Relaxed surfaces of Rh2Te3O9 (Pnma)

Miller indices refer to the conventional cell with roughly a = 7.8 Å, b = 17.7 Å, c = 5.2 Å. A slab's termination, or an adsorbate's site, needn't be the most stable one. Unless it was free, the lattice is the bulk crystal's, which may come from another functional.

A (100) slab with H2O added as an adsorbate (2 H, 73 O, 16 Rh and 24 Te atoms), relaxed in r2SCAN with the first 40 atoms held:
115
Lattice="10.9307 0 0 0 17.8404 0 0 0 21.3238" pbc="T T F"
O 3.326 1.283 6.024
O 8.794 1.287 6.021
O 3.336 7.628 6.026
O 8.798 7.629 6.025
Te 1.724 2.174 6.489
Te 7.192 2.178 6.484
Te 1.734 6.735 6.488
Te 7.195 6.739 6.489
O 2.725 4.473 6.641
O 8.19 4.46 6.638
O 5.329 11.043 6.717
O 10.793 11.039 6.711
Te 1.189 13.38 6.666
Te 6.65 13.379 6.666
O 5.324 15.719 6.713
O 10.793 15.717 6.715
O 0.654 0.617 7.097
O 6.12 0.619 7.093
O 0.659 8.297 7.094
O 6.125 8.3 7.099
O 2.393 11.966 7.216
O 7.856 11.97 7.227
O 2.392 14.791 7.228
O 7.855 14.793 7.217
Rh 1.531 10.108 7.368
Rh 6.996 10.113 7.377
Rh 1.53 16.646 7.377
Rh 6.994 16.648 7.37
O 5.081 3.085 7.633
O 10.549 3.083 7.636
O 5.089 5.834 7.645
O 10.551 5.832 7.638
Rh 4.255 1.244 7.826
Rh 9.719 1.243 7.825
Rh 4.26 7.675 7.829
Rh 9.724 7.674 7.828
O 3.387 9.518 8.043
O 8.852 9.518 8.046
O 3.384 17.241 8.048
O 8.849 17.24 8.043
Te 3.845 4.464 8.177
Te 9.314 4.463 8.174
O 0.18 13.394 8.228
O 5.582 13.383 8.194
O 2.533 2.223 8.254
O 8 2.22 8.251
O 2.54 6.698 8.26
O 8.008 6.69 8.255
Te 4.351 11.18 8.367
Te 9.834 11.168 8.384
Te 4.353 15.581 8.379
Te 9.836 15.584 8.376
O 0.453 10.088 9.018
O 5.926 10.182 9.025
O 5.973 16.508 9.048
O 0.497 16.541 9.055
O 5.004 1.317 9.741
O 10.449 1.301 9.775
O 4.966 7.627 9.773
O 10.412 7.589 9.782
Te 1.11 2.278 10.442
Te 6.582 2.313 10.398
Te 6.553 6.649 10.431
Te 1.077 6.668 10.466
O 8.316 11.11 10.521
O 5.294 4.488 10.596
O 10.804 4.507 10.619
O 2.899 11.201 10.606
O 7.557 0.657 10.725
Te 7.033 13.378 10.687
O 8.419 15.607 10.658
O 2.968 15.656 10.659
O 2.103 0.625 10.76
O 7.514 8.312 10.769
O 2.037 8.337 10.856
O 10.924 11.906 10.882
Rh 6.635 10.145 10.96
Rh 1.115 10.166 10.958
Rh 1.229 16.648 11.025
Rh 6.707 16.648 10.989
O 5.768 11.989 11.141
Te 1.279 13.329 11.211
O 5.882 14.802 11.302
O 0.19 14.885 11.282
Rh 3.954 1.267 11.405
Rh 9.392 1.257 11.44
Rh 3.894 7.674 11.435
Rh 9.368 7.738 11.446
O 3.045 3.077 11.627
O 8.535 3.095 11.566
O 3.028 5.852 11.65
O 8.498 5.88 11.616
O 4.769 9.465 11.688
O 10.235 9.525 11.703
O 4.878 17.351 11.659
O 10.288 17.307 11.753
O 0.14 2.166 12.098
O 5.612 2.203 12.063
O 0.096 6.783 12.12
O 5.566 6.754 12.089
Te 4.286 4.469 12.164
Te 9.74 4.505 12.152
O 8.161 13.196 12.214
Te 3.764 11.002 12.309
Te 9.117 11.149 12.312
Te 3.823 15.843 12.392
Te 9.219 15.805 12.407
O 3.241 13.613 12.515
O 7.525 10.204 12.753
O 2.018 10.358 12.807
O 2.139 16.645 12.822
O 7.6 16.721 12.793
O 0.827 12.998 13.097
H 1.066 12.067 13.276
H 2.797 13.574 13.377

A (100) slab with H2O added as an adsorbate (2 H, 73 O, 16 Rh and 24 Te atoms), relaxed in r2SCAN with the first 40 atoms held:
115
Lattice="10.9307 0 0 0 17.8404 0 0 0 21.3238" pbc="T T F"
O 3.326 1.283 6.024
O 8.794 1.287 6.021
O 3.336 7.628 6.026
O 8.798 7.629 6.025
Te 1.724 2.174 6.489
Te 7.192 2.178 6.484
Te 1.734 6.735 6.488
Te 7.195 6.739 6.489
O 2.725 4.473 6.641
O 8.19 4.46 6.638
O 5.329 11.043 6.717
O 10.793 11.039 6.711
Te 1.189 13.38 6.666
Te 6.65 13.379 6.666
O 5.324 15.719 6.713
O 10.793 15.717 6.715
O 0.654 0.617 7.097
O 6.12 0.619 7.093
O 0.659 8.297 7.094
O 6.125 8.3 7.099
O 2.393 11.966 7.216
O 7.856 11.97 7.227
O 2.392 14.791 7.228
O 7.855 14.793 7.217
Rh 1.531 10.108 7.368
Rh 6.996 10.113 7.377
Rh 1.53 16.646 7.377
Rh 6.994 16.648 7.37
O 5.081 3.085 7.633
O 10.549 3.083 7.636
O 5.089 5.834 7.645
O 10.551 5.832 7.638
Rh 4.255 1.244 7.826
Rh 9.719 1.243 7.825
Rh 4.26 7.675 7.829
Rh 9.724 7.674 7.828
O 3.387 9.518 8.043
O 8.852 9.518 8.046
O 3.384 17.241 8.048
O 8.849 17.24 8.043
Te 3.849 4.464 8.178
Te 9.31 4.46 8.177
O 0.12 13.381 8.191
O 5.589 13.389 8.194
O 2.535 2.221 8.253
O 8.002 2.224 8.25
O 2.542 6.69 8.255
O 8.005 6.691 8.257
Te 4.36 11.164 8.374
Te 9.824 11.171 8.369
Te 4.361 15.585 8.371
Te 9.823 15.584 8.368
O 0.486 10.209 9.044
O 5.94 10.184 9.048
O 0.488 16.539 9.049
O 5.962 16.533 9.05
O 4.976 1.284 9.776
O 10.442 1.291 9.773
O 4.938 7.608 9.801
O 10.416 7.653 9.779
Te 1.107 2.268 10.441
Te 1.088 6.69 10.393
Te 6.559 2.257 10.455
Te 6.507 6.681 10.473
O 5.341 4.413 10.627
O 8.353 11.128 10.557
O 2.91 11.16 10.563
Te 1.602 13.389 10.641
Te 7.061 13.367 10.648
O 2.93 15.621 10.578
O 8.397 15.595 10.588
O 10.83 4.492 10.652
O 2.073 8.357 10.686
O 2.079 0.611 10.762
O 7.547 0.598 10.77
O 7.516 8.31 10.852
Rh 1.182 10.185 10.985
Rh 6.642 10.156 11.009
Rh 1.213 16.607 10.997
Rh 6.683 16.595 11.003
O 5.794 11.998 11.15
O 0.353 12.027 11.171
O 0.386 14.77 11.212
O 5.853 14.752 11.221
Rh 3.931 1.198 11.448
Rh 9.396 1.206 11.443
O 3.041 5.837 11.478
Rh 3.858 7.728 11.521
Rh 9.403 7.74 11.474
O 3.062 3.038 11.598
O 8.548 3.058 11.591
O 8.572 5.873 11.65
O 10.253 9.564 11.729
O 4.816 17.228 11.728
O 10.275 17.234 11.725
O 4.758 9.549 11.777
O 0.137 2.132 12.099
O 5.606 2.104 12.115
Te 4.255 4.485 12.137
O 5.534 6.737 12.139
O 0.209 6.862 12.108
Te 9.757 4.456 12.174
O 8.176 13.295 12.189
O 2.729 13.352 12.178
Te 9.156 11.138 12.336
Te 3.745 11.165 12.315
Te 3.743 15.687 12.34
Te 9.218 15.692 12.341
O 7.561 10.241 12.811
O 2.113 10.271 12.809
O 2.142 16.583 12.8
O 7.612 16.572 12.806
H 2.008 7.331 13.182
O 2.819 7.853 13.327
H 2.48 8.806 13.274

A (100) slab (72 O, 16 Rh and 24 Te atoms), relaxed in r2SCAN with the first 40 atoms held:
112
Lattice="10.9307 0 0 0 17.8404 0 0 0 21.3238" pbc="T T F"
O 3.326 1.283 6.024
O 8.794 1.287 6.021
O 3.336 7.628 6.026
O 8.798 7.629 6.025
Te 1.724 2.174 6.489
Te 7.192 2.178 6.484
Te 1.734 6.735 6.488
Te 7.195 6.739 6.489
O 2.725 4.473 6.641
O 8.19 4.46 6.638
O 5.329 11.043 6.717
O 10.793 11.039 6.711
Te 1.189 13.38 6.666
Te 6.65 13.379 6.666
O 5.324 15.719 6.713
O 10.793 15.717 6.715
O 0.654 0.617 7.097
O 6.12 0.619 7.093
O 0.659 8.297 7.094
O 6.125 8.3 7.099
O 2.393 11.966 7.216
O 7.856 11.97 7.227
O 2.392 14.791 7.228
O 7.855 14.793 7.217
Rh 1.531 10.108 7.368
Rh 6.996 10.113 7.377
Rh 1.53 16.646 7.377
Rh 6.994 16.648 7.37
O 5.081 3.085 7.633
O 10.549 3.083 7.636
O 5.089 5.834 7.645
O 10.551 5.832 7.638
Rh 4.255 1.244 7.826
Rh 9.719 1.243 7.825
Rh 4.26 7.675 7.829
Rh 9.724 7.674 7.828
O 3.387 9.518 8.043
O 8.852 9.518 8.046
O 3.384 17.241 8.048
O 8.849 17.24 8.043
Te 3.848 4.461 8.178
Te 9.312 4.459 8.176
O 0.122 13.378 8.191
O 5.585 13.383 8.191
O 2.537 2.227 8.252
O 8.001 2.224 8.251
O 2.54 6.698 8.258
O 8.006 6.694 8.256
Te 4.358 11.173 8.373
Te 9.829 11.171 8.371
Te 4.361 15.587 8.373
Te 9.823 15.585 8.371
O 0.49 10.209 9.043
O 5.951 10.21 9.048
O 0.481 16.55 9.047
O 5.951 16.554 9.043
O 4.971 1.289 9.775
O 10.434 1.287 9.776
O 4.976 7.633 9.779
O 10.441 7.63 9.777
Te 6.562 2.255 10.448
Te 1.094 2.254 10.45
Te 1.103 6.669 10.453
Te 6.567 6.669 10.451
O 5.34 4.459 10.631
O 10.807 4.457 10.633
O 2.923 11.143 10.566
O 8.388 11.148 10.567
Te 1.61 13.382 10.647
Te 7.077 13.383 10.646
O 2.916 15.615 10.57
O 8.384 15.618 10.569
O 2.069 0.599 10.776
O 7.535 0.601 10.777
O 2.076 8.323 10.782
O 7.541 8.325 10.778
Rh 1.204 10.167 10.995
Rh 6.668 10.168 10.997
Rh 1.199 16.595 10.997
Rh 6.666 16.597 10.994
O 0.374 12.005 11.183
O 5.84 12.008 11.186
O 0.373 14.754 11.19
O 5.838 14.756 11.183
Rh 3.925 1.194 11.447
Rh 9.391 1.192 11.449
Rh 9.396 7.73 11.449
Rh 3.932 7.729 11.452
O 3.065 3.05 11.598
O 8.531 3.048 11.598
O 3.07 5.872 11.602
O 8.536 5.872 11.594
O 4.802 9.542 11.73
O 10.269 9.541 11.728
O 4.799 17.222 11.723
O 10.264 17.221 11.728
O 0.129 2.121 12.108
O 5.594 2.125 12.106
O 0.133 6.798 12.109
O 5.601 6.799 12.109
Te 4.274 4.457 12.156
Te 9.738 4.459 12.156
O 2.734 13.376 12.183
O 8.198 13.385 12.184
Te 3.731 11.105 12.335
Te 9.198 11.103 12.334
Te 3.728 15.665 12.336
Te 9.191 15.662 12.338
O 2.127 10.215 12.799
O 7.595 10.213 12.798
O 2.125 16.555 12.8
O 7.588 16.555 12.798
